Relaxed point defects in BaSrZr2O6 (Cmmm)

Each is one defect in a periodic cell, named by the atoms that it adds and removes. Nearby atoms may have rearranged, and its site needn't be the most stable one. Unless it was free, the lattice is the bulk crystal's, which may come from another functional.

Sc in place of one Zr atom (Ba8O48ScSr8Zr15, charge -1), loosely relaxed in r2SCAN:
80
Lattice="8.2802 -8.3324 0 8.2802 8.3324 0 8.2802 0 8.3907" pbc="T T T"
Ba 4.202 -4.157 0.003
O 14.39 -1.775 0.004
Ba 0.089 0.03 0.035
Ba 8.343 0.007 0.006
Sr 12.492 0.018 0.01
O 6.169 1.777 -0.001
O 10.254 2.39 0.008
Ba 4.173 4.152 0.021
Sr 8.366 4.204 0.003
O 10.34 5.953 0.001
Sr 8.399 -4.222 0.082
Sr 4.171 0.077 0.06
O 6.426 -4.157 1.796
O 2.291 -0.027 1.842
O 10.583 0.005 1.799
O 6.428 4.167 1.795
O 16.563 -1.92 2.049
Sc 10.355 -6.251 2.105
O 12.44 -6.11 2.08
O 12.424 -2.249 2.137
Zr 6.212 -2.08 2.1
Zr 10.346 -2.094 2.097
Zr 14.495 -2.083 2.102
O 8.277 -1.888 2.054
O 8.282 1.886 2.134
O 16.549 1.952 2.095
Zr 6.2 2.089 2.103
Zr 10.352 2.086 2.101
Zr 14.508 2.083 2.103
O 12.423 2.275 2.059
O 12.428 6.055 2.149
Zr 10.358 6.262 2.104
O 10.135 -4.138 2.358
O 5.994 -0.004 2.403
O 14.277 0.001 2.4
O 10.124 4.163 2.406
Sr 20.594 0.039 4.143
Sr 16.53 4.108 4.148
O 14.543 -5.936 4.201
Ba 12.337 -4.197 4.168
Sr 16.492 -4.177 4.207
O 14.596 -2.391 4.191
O 10.372 -1.787 4.196
O 18.677 -1.789 4.204
Ba 8.223 -0.007 4.198
Sr 12.342 -0.026 4.211
Ba 16.531 0.021 4.167
O 10.453 1.778 4.194
O 18.71 1.816 4.228
O 14.547 2.392 4.197
Ba 12.371 4.157 4.201
O 14.616 5.939 4.198
O 10.096 -4.161 6.015
O 5.961 0 5.985
O 14.259 0.001 5.979
O 10.109 4.165 5.998
O 12.425 -2.304 6.216
Zr 14.495 -6.247 6.297
O 12.427 -6.032 6.328
Zr 10.356 -2.082 6.297
Zr 14.493 -2.079 6.299
Zr 18.633 -2.084 6.3
O 16.563 -1.853 6.298
O 8.283 1.869 6.261
O 16.561 1.869 6.275
Zr 10.356 2.085 6.306
Zr 14.495 2.084 6.296
Zr 18.633 2.084 6.285
O 12.429 2.288 6.311
O 12.424 6.028 6.273
Zr 14.491 6.249 6.294
O 8.284 -1.871 6.365
O 14.752 -4.165 6.603
O 10.612 -0.006 6.573
O 18.883 0.001 6.596
O 14.736 4.164 6.608
O 18.569 -5.99 8.364
O 18.584 -2.379 8.386
O 14.369 -1.765 8.389
O 22.724 1.776 8.386

Sc in place of one Zr atom (Ba8O48ScSr8Zr15, charge +1), loosely relaxed in r2SCAN:
80
Lattice="8.2802 -8.3324 0 8.2802 8.3324 0 8.2802 0 8.3907" pbc="T T T"
O 10.378 -2.347 0.022
Ba 8.363 0.017 0
O 10.248 2.385 0.014
O 10.313 5.936 0.008
Ba 8.293 8.268 0.002
Sr 4.244 0.073 0.067
O 9.211 -6.008 0.635
O 6.396 -4.163 1.77
O 10.563 0.017 1.823
O 4.16 2.221 1.793
O 6.414 4.171 1.811
O 8.406 -6.321 1.877
O 2.312 -0.025 1.883
O 8.286 -1.959 2.027
Zr 14.443 2.113 2.045
O 12.446 2.233 2.047
Zr 6.2 -2.08 2.091
Zr 10.36 -2.124 2.125
Zr 14.521 -2.086 2.086
O 16.575 -1.957 2.064
Zr 6.211 2.089 2.079
Zr 10.341 2.091 2.051
Zr 10.367 6.26 2.092
O 12.45 -2.135 2.214
O 8.293 1.916 2.187
O 12.431 6.035 2.154
Sc 10.512 -6.265 2.279
O 5.989 -0.005 2.348
O 14.405 0.026 2.33
O 10.167 4.139 2.441
O 10.27 -4.134 2.515
Sr 12.424 -0.122 4.043
O 14.651 2.368 4.132
O 14.465 -5.98 4.164
Ba 12.402 -4.156 4.225
Sr 16.473 -4.148 4.177
O 14.607 -2.338 4.18
O 18.642 -1.871 4.223
O 10.366 -1.718 4.228
Sr 20.636 -0.09 4.245
Ba 8.197 -0.035 4.156
Ba 16.557 -0.01 4.183
O 10.567 1.741 4.192
Ba 12.402 4.168 4.187
Sr 16.546 4.208 4.229
O 14.606 5.974 4.175
O 18.774 1.751 4.257
O 14.288 0.015 5.937
O 10.162 -4.149 6.031
O 6.013 -0.007 6.001
Zr 10.365 2.017 6.109
O 18.45 -4.233 6.183
O 12.421 -2.229 6.223
O 8.311 1.893 6.161
O 12.427 6.088 6.191
Zr 14.507 -6.247 6.285
Zr 10.36 -2.053 6.311
Zr 18.642 -2.09 6.309
Zr 14.478 -2.038 6.264
O 8.285 -1.937 6.316
O 16.568 -1.929 6.35
O 16.577 1.914 6.252
Zr 14.511 2.076 6.287
Zr 18.65 2.086 6.298
Zr 14.498 6.253 6.276
O 12.434 -6.084 6.358
O 14.686 -4.153 6.511
O 12.399 2.232 6.522
O 14.687 4.162 6.526
O 18.858 -0.014 6.593
O 10.531 0.049 6.754
Sr 16.491 -3.884 8.323
Ba 12.458 -4.14 8.356
O 22.632 -1.85 8.375
O 14.414 -1.813 8.37
Sr 20.757 0.007 8.381
O 14.588 1.801 8.361
O 22.737 1.793 8.364
Ba 12.502 4.227 8.383
Sr 16.622 4.174 8.351

Sc in place of one Zr atom (Ba8O48ScSr8Zr15, charge +3), loosely relaxed in r2SCAN:
80
Lattice="8.2802 -8.3324 0 8.2802 8.3324 0 8.2802 0 8.3907" pbc="T T T"
O 10.327 -2.337 0.016
Sr 4.262 0.051 0.002
O 10.23 2.369 0.013
O 10.257 5.936 0.004
O 9.156 -5.984 0.692
O 4.157 2.109 1.747
O 6.338 -4.168 1.814
O 10.451 0.009 1.829
O 8.405 -6.241 1.926
O 2.197 -0.016 1.872
O 6.315 4.175 1.874
O 12.436 2.123 2.03
Zr 14.431 2.103 2.046
Zr 6.208 -2.076 2.089
Zr 10.363 -2.109 2.115
Zr 14.514 -2.077 2.082
O 16.576 -2.059 2.136
O 8.292 -2.043 2.092
O 12.447 -2.01 2.135
Zr 6.205 2.084 2.082
Zr 10.334 2.091 2.05
O 12.432 6.133 2.091
Zr 10.366 6.249 2.084
O 8.289 2.038 2.226
Sc 10.529 -6.282 2.287
O 6.076 0 2.309
O 14.499 0.025 2.316
O 10.376 -4.155 2.444
O 10.268 4.144 2.424
Sr 16.453 -4.136 4.143
Sr 12.449 -0.111 4.05
O 14.616 2.345 4.14
O 14.428 -6.027 4.174
Ba 12.419 -4.153 4.239
O 14.531 -2.296 4.182
O 18.697 -1.868 4.215
O 10.416 -1.761 4.219
Ba 8.22 -0.023 4.152
Ba 16.578 -0.001 4.189
O 10.579 1.733 4.183
Ba 12.419 4.181 4.19
O 14.541 6.017 4.177
O 18.813 1.76 4.257
Sr 16.514 4.228 4.251
Sr 12.403 8.25 4.253
O 10.18 -4.152 6.029
O 6.03 -0.005 6.045
O 14.283 0.018 6.009
Zr 10.372 2.017 6.091
O 8.289 -1.954 6.245
O 8.323 1.917 6.189
O 16.58 1.93 6.228
O 10.197 4.098 6.175
Zr 14.513 -6.245 6.29
O 12.419 -2.22 6.296
Zr 10.357 -2.06 6.32
Zr 18.643 -2.101 6.293
Zr 14.476 -2.043 6.261
O 16.567 -1.954 6.299
Zr 14.512 2.083 6.279
Zr 18.651 2.092 6.298
O 12.431 6.106 6.252
Zr 14.5 6.255 6.281
O 12.438 -6.109 6.398
O 14.675 -4.152 6.475
O 12.397 2.211 6.548
O 14.688 4.165 6.48
O 18.834 -0.018 6.571
O 10.518 0.044 6.732
Sr 16.459 -3.869 8.304
Ba 12.441 -4.147 8.363
O 14.489 -1.856 8.371
O 22.708 -1.881 8.378
Ba 16.622 0.02 8.38
Sr 20.754 0.005 8.362
O 22.766 1.814 8.375
O 14.638 1.876 8.365
Sr 16.576 4.139 8.365
Ba 12.48 4.219 8.389
Ba 16.576 8.265 8.387

Sc in place of one Zr atom (Ba8O48ScSr8Zr15, atomic moments summing to 0.9 μB), relaxed in r2SCAN:
80
Lattice="8.2802 -8.3324 0 8.2802 8.3324 0 8.2802 0 8.3907" pbc="T T T"
Sr 8.398 -4.19 0.033
O 6.081 -1.778 0.003
O 14.381 -1.791 0.008
Ba 0.084 0.025 0.021
Sr 4.174 0.077 0.042
O 6.18 1.792 0.001
O 10.247 2.374 0.009
Ba 4.174 4.166 0.007
O 10.344 5.961 0.004
O 6.424 -4.161 1.809
O 10.575 0.005 1.812
O 6.409 4.164 1.813
O 2.276 -0.026 1.857
O 8.279 -1.904 2.049
Sc 10.352 -6.25 2.098
O 12.435 -6.133 2.065
Zr 6.213 -2.081 2.096
Zr 10.348 -2.089 2.095
Zr 14.494 -2.083 2.099
O 16.562 -1.929 2.053
O 8.283 1.901 2.142
O 16.552 1.962 2.122
Zr 6.21 2.086 2.1
Zr 10.354 2.085 2.101
Zr 14.5 2.084 2.099
O 12.424 2.264 2.055
Zr 10.355 6.254 2.101
O 12.424 -2.229 2.159
O 12.427 6.078 2.164
O 10.15 -4.142 2.344
O 6.002 -0.001 2.389
O 14.295 0.006 2.385
O 10.136 4.162 2.394
O 14.532 -5.95 4.201
Ba 12.345 -4.195 4.177
Sr 16.494 -4.176 4.215
O 14.604 -2.373 4.193
O 10.358 -1.802 4.197
O 18.665 -1.805 4.204
Ba 8.227 -0.014 4.207
Sr 12.344 -0.047 4.211
Ba 16.534 0.003 4.188
Sr 20.591 0.011 4.163
O 10.464 1.791 4.193
O 18.724 1.83 4.221
O 14.537 2.38 4.197
Sr 16.527 4.116 4.164
Ba 12.372 4.16 4.206
O 14.619 5.955 4.196
O 10.095 -4.163 6.032
O 5.962 0.002 6.002
O 14.255 0.003 5.995
O 10.108 4.164 6.017
O 12.422 -2.302 6.212
Zr 14.494 -6.247 6.294
O 12.426 -6.035 6.344
Zr 10.355 -2.082 6.296
Zr 14.491 -2.08 6.297
Zr 18.633 -2.082 6.297
O 16.563 -1.864 6.321
O 8.284 1.875 6.254
O 16.562 1.875 6.267
Zr 10.357 2.081 6.301
Zr 14.494 2.083 6.292
Zr 18.635 2.084 6.283
O 12.428 2.293 6.334
O 12.424 6.033 6.264
Zr 14.495 6.25 6.293
O 8.284 -1.872 6.373
O 14.751 -4.165 6.591
O 10.609 -0.005 6.56
O 18.883 0.003 6.577
O 14.733 4.165 6.587
O 18.551 -6.001 8.369
Ba 12.483 -4.148 8.382
O 18.599 -2.364 8.388
Ba 16.621 0.005 8.388
Sr 20.775 0.018 8.381
O 22.739 1.79 8.39
Sr 16.646 4.205 8.362

Sc in place of one Zr atom (Ba8O48ScSr8Zr15, charge +2, atomic moments summing to 0.9 μB), loosely relaxed in r2SCAN:
80
Lattice="8.2802 -8.3324 0 8.2802 8.3324 0 8.2802 0 8.3907" pbc="T T T"
O 10.369 -2.347 0.022
Sr 4.262 0.064 0.019
O 10.239 2.379 0.013
O 10.311 5.936 0.006
O 9.156 -5.986 0.705
O 6.405 -4.166 1.795
O 10.556 0.012 1.82
O 4.162 2.193 1.786
O 6.396 4.169 1.834
O 8.407 -6.298 1.925
O 2.27 -0.014 1.867
O 8.291 -1.969 2.031
Zr 10.334 2.089 2.049
Zr 14.419 2.112 2.048
O 12.436 2.234 2.042
Zr 6.206 -2.074 2.089
Zr 10.36 -2.096 2.114
Zr 14.518 -2.085 2.082
O 16.576 -1.965 2.067
Zr 6.22 2.084 2.078
O 12.432 6.061 2.143
Zr 10.364 6.245 2.087
O 12.448 -2.12 2.209
O 8.295 1.93 2.202
Sc 10.535 -6.286 2.297
O 6.006 -0.004 2.335
O 14.427 0.03 2.326
O 10.183 4.142 2.432
O 10.29 -4.155 2.476
Sr 12.426 -0.138 4.06
O 14.633 2.357 4.135
O 14.459 -5.999 4.17
Ba 12.415 -4.155 4.233
Sr 16.465 -4.15 4.177
O 14.603 -2.325 4.178
O 18.651 -1.869 4.215
O 10.357 -1.752 4.217
Ba 8.2 -0.033 4.158
Ba 16.561 -0.013 4.197
O 10.575 1.734 4.184
Ba 12.407 4.18 4.194
O 14.594 5.996 4.176
Sr 20.664 -0.092 4.258
O 18.798 1.753 4.26
Sr 16.517 4.22 4.254
O 10.175 -4.154 6.031
O 6.032 -0.006 6.024
O 14.292 0.016 5.963
Zr 10.372 2.017 6.098
O 12.42 -2.211 6.22
O 8.319 1.911 6.193
O 16.577 1.931 6.243
O 10.183 4.101 6.179
O 12.428 6.108 6.205
Zr 14.51 -6.245 6.288
Zr 10.359 -2.062 6.313
Zr 18.643 -2.097 6.295
O 8.284 -1.959 6.313
Zr 14.476 -2.04 6.257
O 16.567 -1.94 6.343
Zr 14.509 2.08 6.284
Zr 18.652 2.09 6.303
Zr 14.495 6.253 6.276
O 12.437 -6.108 6.384
O 14.675 -4.151 6.491
O 12.397 2.214 6.542
O 14.678 4.163 6.505
O 18.836 -0.019 6.581
O 10.518 0.042 6.736
Ba 12.458 -4.136 8.345
Sr 16.469 -3.859 8.293
Sr 20.76 0.011 8.345
Sr 16.604 4.169 8.335
O 22.649 -1.855 8.377
O 14.431 -1.836 8.368
Ba 16.636 0.021 8.387
O 14.605 1.824 8.363
O 22.754 1.804 8.374
Ba 12.507 4.231 8.37
Ba 16.569 8.256 8.377

Nb in place of one Zr atom (Ba8NbO48Sr8Zr15, charge +1), loosely relaxed in r2SCAN:
80
Lattice="8.2802 -8.3324 0 8.2802 8.3324 0 8.2802 0 8.3907" pbc="T T T"
O 6.225 -6.249 0.003
O 2.082 -2.067 0.004
O 10.343 -2.103 0.004
O 14.488 -2.086 0.002
O 6.206 2.085 0.003
O 10.342 -6.244 0.069
Nb 10.35 -6.252 2.098
O 12.348 -6.052 2.095
O 6.496 -4.17 2.097
O 10.117 -4.24 2.1
O 12.418 -2.315 2.093
Zr 6.209 -2.087 2.097
Zr 10.357 -2.071 2.099
Zr 14.49 -2.085 2.098
O 8.286 -1.881 2.096
O 16.561 -1.857 2.092
O 5.928 0.001 2.1
O 10.627 -0.008 2.09
O 14.233 0.006 2.102
O 2.299 0.067 2.09
O 8.273 1.854 2.103
O 16.63 1.882 2.101
Zr 6.218 2.077 2.095
Zr 10.351 2.08 2.097
Zr 14.48 2.087 2.094
O 12.428 2.311 2.099
O 6.465 4.158 2.101
O 10.071 4.168 2.095
O 12.413 6.051 2.095
Zr 10.342 6.233 2.1
O 10.353 -6.254 4.123
O 14.471 -6.259 4.19
Ba 12.42 -4.162 4.198
Sr 16.547 -4.158 4.207
O 6.212 -2.083 4.196
O 10.348 -2.094 4.191
O 14.488 -2.082 4.193
O 18.633 -2.071 4.191
Ba 8.285 -0.008 4.205
Sr 12.425 -0.013 4.207
Ba 16.563 -0.01 4.195
O 10.351 2.082 4.201
O 14.507 2.09 4.189
Ba 12.418 4.177 4.198
Sr 16.541 4.175 4.209
Sr 12.431 8.315 4.204
Zr 14.49 -6.251 6.293
O 12.415 -6.012 6.283
O 14.784 -4.168 6.29
O 18.338 -4.173 6.306
O 12.419 -2.318 6.293
Zr 10.348 -2.084 6.29
Zr 14.49 -2.086 6.288
Zr 18.629 -2.085 6.29
O 8.28 -1.848 6.299
O 16.559 -1.847 6.294
O 10.642 0.004 6.311
O 14.195 0 6.287
O 18.921 0.002 6.282
O 22.473 -0.001 6.293
O 8.283 1.848 6.298
O 16.565 1.844 6.275
Zr 10.351 2.08 6.285
Zr 14.489 2.082 6.295
Zr 18.63 2.081 6.302
O 12.417 2.323 6.298
O 14.786 4.166 6.29
O 18.341 4.161 6.28
O 12.419 6.012 6.298
Zr 14.49 6.248 6.296
Ba 12.426 -4.166 8.388
Sr 16.55 -4.162 8.376
O 14.485 -2.077 8.389
Ba 8.277 -0.001 8.385
Sr 12.431 -0.032 8.38
Ba 16.558 0 8.384
Sr 20.715 -0.005 8.381
O 18.628 2.083 8.382
Ba 12.422 4.161 8.387
Sr 16.536 4.165 8.379

Nb in place of one Zr atom (Ba8NbO48Sr8Zr15, charge -1), loosely relaxed in r2SCAN:
80
Lattice="8.2802 -8.3324 0 8.2802 8.3324 0 8.2802 0 8.3907" pbc="T T T"
Sr 8.356 -4.201 0.023
O 6.12 -1.793 -0.001
O 14.406 -1.789 0.003
Sr 4.213 0.038 0.01
Ba 0.08 0.054 0.014
O 10.269 2.372 0.003
Ba 4.172 4.108 0.009
O 10.308 5.977 0.006
O 6.427 -4.169 1.809
O 10.582 -0.026 1.804
O 6.444 4.157 1.809
O 2.299 0.038 1.869
Nb 10.351 -6.257 2.099
O 12.425 -6.134 2.096
O 12.418 -2.314 2.111
Zr 6.209 -2.091 2.099
Zr 10.359 -2.084 2.086
Zr 14.487 -2.093 2.098
O 8.287 -1.94 2.081
O 16.562 -1.893 2.078
O 8.285 1.875 2.113
O 16.557 1.934 2.103
Zr 6.201 2.076 2.098
Zr 10.348 2.075 2.097
Zr 14.503 2.072 2.099
O 12.416 2.257 2.081
O 12.416 6.072 2.115
Zr 10.347 6.239 2.108
O 10.116 -4.229 2.31
O 5.996 -0.017 2.387
O 14.255 -0.013 2.383
O 10.119 4.17 2.382
O 14.555 -5.961 4.203
Ba 12.34 -4.238 4.177
Sr 16.473 -4.197 4.202
O 14.576 -2.393 4.191
O 10.397 -1.828 4.183
O 18.696 -1.79 4.193
Ba 8.225 -0.002 4.203
Sr 12.339 0.002 4.217
Ba 16.533 0.037 4.187
Sr 20.629 0.026 4.185
O 10.429 1.782 4.188
O 18.705 1.815 4.201
O 14.547 2.372 4.202
Ba 12.376 4.134 4.201
Sr 16.487 4.114 4.178
O 14.583 5.938 4.196
O 5.94 -0.016 6.005
O 14.221 -0.016 6.002
O 10.083 4.16 6.006
O 18.348 4.162 6.024
Zr 14.495 -6.257 6.294
O 12.424 -6.042 6.317
O 12.42 -2.341 6.259
Zr 10.352 -2.092 6.292
Zr 14.49 -2.091 6.29
Zr 18.632 -2.091 6.293
O 8.282 -1.856 6.328
O 16.561 -1.856 6.292
O 8.279 1.842 6.268
O 16.557 1.84 6.295
Zr 10.351 2.078 6.303
Zr 14.493 2.076 6.295
Zr 18.627 2.072 6.284
O 12.424 2.291 6.288
O 12.421 5.994 6.29
Zr 14.489 6.239 6.298
O 14.762 -4.171 6.58
O 10.637 -0.017 6.552
O 18.901 -0.014 6.573
O 14.763 4.161 6.584
O 18.56 -5.999 8.382
Ba 12.478 -4.185 8.387
O 18.566 -2.394 8.387
Ba 16.607 0.012 8.384
Sr 20.788 0.028 8.378
O 14.431 1.773 8.384
O 22.707 1.779 8.384
Sr 16.639 4.166 8.386

Nb in place of one Zr atom (Ba8NbO48Sr8Zr15, charge -3), loosely relaxed in r2SCAN:
80
Lattice="8.2802 -8.3324 0 8.2802 8.3324 0 8.2802 0 8.3907" pbc="T T T"
Sr 8.333 -4.239 0.04
Ba 12.397 -4.197 0.023
Ba 8.289 -0.001 0.005
Sr 12.421 0.017 0.009
Sr 4.134 0.071 0.017
O 10.354 2.07 0.002
Ba 12.426 4.146 -0.001
Sr 8.292 4.171 0.012
O 6.208 6.246 0
Ba 8.331 -8.3 0.051
Nb 10.349 -6.259 2.097
O 12.417 -6.097 2.08
O 6.51 -4.168 2.078
O 10.087 -4.169 2.106
O 12.417 -2.322 2.1
Zr 6.208 -2.09 2.097
Zr 10.339 -2.105 2.089
Zr 14.482 -2.09 2.097
O 16.555 -1.887 2.091
O 8.275 -1.841 2.091
O 2.324 -0.016 2.095
O 5.907 -0.019 2.113
O 10.667 -0.009 2.088
O 14.215 -0.01 2.117
O 8.283 1.824 2.097
O 16.563 1.914 2.113
Zr 6.202 2.07 2.096
Zr 10.349 2.07 2.098
Zr 14.503 2.077 2.097
O 12.42 2.319 2.095
O 10.04 4.146 2.104
O 6.486 4.154 2.084
O 12.422 5.982 2.103
Zr 10.36 6.252 2.105
Ba 12.376 -4.213 4.149
Sr 12.38 -8.254 4.163
O 14.481 -6.258 4.199
Sr 16.562 -4.139 4.179
O 10.326 -2.079 4.204
O 14.514 -2.127 4.194
Ba 8.278 -0.001 4.187
Sr 12.401 0.018 4.194
Ba 16.591 0.015 4.163
O 10.369 2.046 4.192
O 14.483 2.088 4.2
O 18.635 2.055 4.208
Ba 12.407 4.148 4.195
Sr 16.578 4.089 4.165
O 10.351 6.235 4.195
O 14.512 6.214 4.199
Zr 14.496 -6.256 6.292
O 12.424 -5.962 6.291
O 14.857 -4.177 6.312
O 18.268 -4.176 6.276
O 12.422 -2.42 6.255
Zr 10.353 -2.091 6.292
Zr 14.491 -2.095 6.292
Zr 18.634 -2.092 6.291
O 8.281 -1.769 6.333
O 16.559 -1.78 6.275
O 10.722 -0.019 6.3
O 14.128 -0.014 6.279
O 18.992 -0.01 6.306
O 22.401 -0.012 6.275
O 8.278 1.759 6.294
O 16.558 1.773 6.281
Zr 10.345 2.086 6.31
Zr 14.495 2.077 6.293
Zr 18.631 2.069 6.275
O 12.425 2.359 6.302
O 14.851 4.159 6.302
O 18.26 4.167 6.294
O 12.425 5.92 6.305
Zr 14.491 6.245 6.293
O 10.376 -2.111 8.383
O 14.479 -2.08 8.385
O 18.617 -2.103 8.388
O 22.764 2.045 8.386
O 10.35 2.096 8.376
O 14.49 2.05 8.384

Nb in place of one Zr atom (Ba8NbO48Sr8Zr15, charge -2, atomic moments summing to 2.5 μB), relaxed in r2SCAN:
80
Lattice="8.2802 -8.3324 0 8.2802 8.3324 0 8.2802 0 8.3907" pbc="T T T"
Ba 4.209 -4.179 0.002
O 14.416 -1.784 0
Ba 0.096 0.026 0.041
Ba 8.337 -0.003 0.004
Sr 12.497 -0.009 0.004
O 10.273 2.387 0.008
Ba 4.163 4.122 0.033
Sr 8.367 4.165 0.008
Sr 8.409 -4.231 0.077
Sr 4.176 0.06 0.062
O 6.428 -4.164 1.79
O 10.592 0.003 1.785
O 6.43 4.16 1.797
O 2.297 -0.075 1.876
Nb 10.351 -6.26 2.097
O 12.465 -6.146 2.106
O 12.423 -2.256 2.108
Zr 6.211 -2.093 2.097
Zr 10.342 -2.093 2.093
Zr 14.491 -2.093 2.097
O 8.272 -1.891 2.077
O 16.559 -1.932 2.084
O 8.288 1.878 2.105
O 16.518 1.96 2.088
Zr 6.204 2.074 2.101
Zr 10.351 2.073 2.097
Zr 14.499 2.072 2.093
O 12.414 2.267 2.088
O 12.429 6.035 2.117
Zr 10.36 6.241 2.102
O 10.126 -4.111 2.318
O 5.991 -0.023 2.405
O 14.271 -0.015 2.397
O 10.11 4.143 2.408
Sr 20.573 0.047 4.121
Sr 16.526 4.088 4.13
O 14.563 -5.945 4.205
Ba 12.325 -4.214 4.155
Sr 16.485 -4.172 4.189
O 14.564 -2.402 4.193
O 10.394 -1.79 4.2
O 18.699 -1.824 4.206
Ba 8.212 -0.008 4.189
Sr 12.335 -0.014 4.191
Ba 16.537 0.023 4.159
O 10.428 1.759 4.186
O 14.553 2.375 4.201
Ba 12.365 4.147 4.193
O 14.589 5.919 4.199
O 18.683 1.838 4.254
O 5.922 -0.013 5.979
O 14.226 -0.012 5.984
O 10.075 4.155 6.012
O 18.339 4.171 6.011
Zr 14.491 -6.259 6.292
O 12.426 -6.014 6.311
O 12.422 -2.349 6.251
Zr 10.351 -2.093 6.293
Zr 14.49 -2.092 6.292
Zr 18.631 -2.093 6.293
O 8.28 -1.839 6.334
O 16.56 -1.845 6.276
O 8.276 1.823 6.274
O 16.556 1.841 6.298
Zr 10.35 2.076 6.299
Zr 14.491 2.074 6.293
Zr 18.632 2.072 6.286
O 12.426 2.302 6.285
O 12.422 5.989 6.307
Zr 14.491 6.239 6.293
O 14.781 -4.175 6.605
O 10.642 -0.026 6.572
O 18.905 -0.01 6.572
O 14.758 4.157 6.602
O 18.578 -6.025 8.331
O 18.564 -2.362 8.378
O 14.392 -1.774 8.385
O 14.43 1.77 8.383
O 22.701 1.759 8.379
O 18.591 5.937 8.385

Nb in place of one Zr atom (Ba8NbO48Sr8Zr15, atomic moments summing to 0.9 μB), loosely relaxed in r2SCAN:
80
Lattice="8.2802 -8.3324 0 8.2802 8.3324 0 8.2802 0 8.3907" pbc="T T T"
Sr 8.358 -4.185 0.025
O 14.406 -1.799 0.001
Ba 0.066 0.015 0.022
Sr 4.212 0.018 0.005
Ba 8.332 -0.014 0.001
O 10.271 2.362 0.004
Ba 4.17 4.131 0.018
O 10.307 5.982 0.007
O 6.416 -4.175 1.813
O 10.577 -0.023 1.811
O 6.437 4.154 1.808
O 2.287 0.048 1.86
Nb 10.351 -6.258 2.098
O 12.423 -6.128 2.098
O 12.418 -2.303 2.111
Zr 6.211 -2.09 2.098
Zr 10.358 -2.079 2.086
Zr 14.49 -2.09 2.098
O 8.287 -1.952 2.083
O 16.563 -1.902 2.078
O 8.283 1.885 2.109
O 16.559 1.936 2.099
Zr 6.208 2.076 2.098
Zr 10.35 2.075 2.098
Zr 14.495 2.071 2.097
O 12.418 2.253 2.083
O 12.415 6.084 2.108
Zr 10.345 6.232 2.109
O 10.133 -4.24 2.331
O 6.004 -0.012 2.383
O 14.261 -0.009 2.386
O 10.126 4.167 2.379
O 14.554 -5.965 4.199
Ba 12.351 -4.203 4.183
Sr 16.477 -4.184 4.208
O 14.571 -2.389 4.191
O 10.399 -1.832 4.185
O 18.694 -1.797 4.195
Ba 8.219 -0.022 4.191
Sr 12.347 -0.007 4.219
Ba 16.526 0.01 4.17
Sr 20.628 0.012 4.179
O 10.425 1.784 4.19
O 18.703 1.82 4.201
O 14.55 2.369 4.198
Sr 16.489 4.141 4.187
Ba 12.369 4.156 4.196
O 14.574 5.943 4.195
O 5.955 -0.01 6.006
O 14.24 -0.012 6.007
O 10.098 4.154 6.013
O 18.368 4.157 6.026
Zr 14.492 -6.256 6.293
O 12.422 -6.052 6.315
O 12.421 -2.318 6.265
Zr 10.352 -2.094 6.292
Zr 14.492 -2.093 6.289
Zr 18.632 -2.092 6.294
O 8.283 -1.872 6.321
O 16.562 -1.871 6.292
O 8.281 1.852 6.27
O 16.559 1.851 6.291
Zr 10.352 2.077 6.296
Zr 14.492 2.076 6.293
Zr 18.629 2.077 6.292
O 12.424 2.283 6.289
O 12.421 6.013 6.289
Zr 14.49 6.242 6.295
O 14.751 -4.176 6.58
O 10.613 -0.013 6.552
O 18.885 -0.009 6.568
O 14.744 4.157 6.582
O 18.557 -6.01 8.383
Ba 12.479 -4.169 8.387
O 18.571 -2.389 8.389
O 14.406 -1.798 8.389
Sr 20.787 0.014 8.374
O 14.433 1.777 8.388
O 22.712 1.781 8.386
Sr 16.637 4.173 8.38
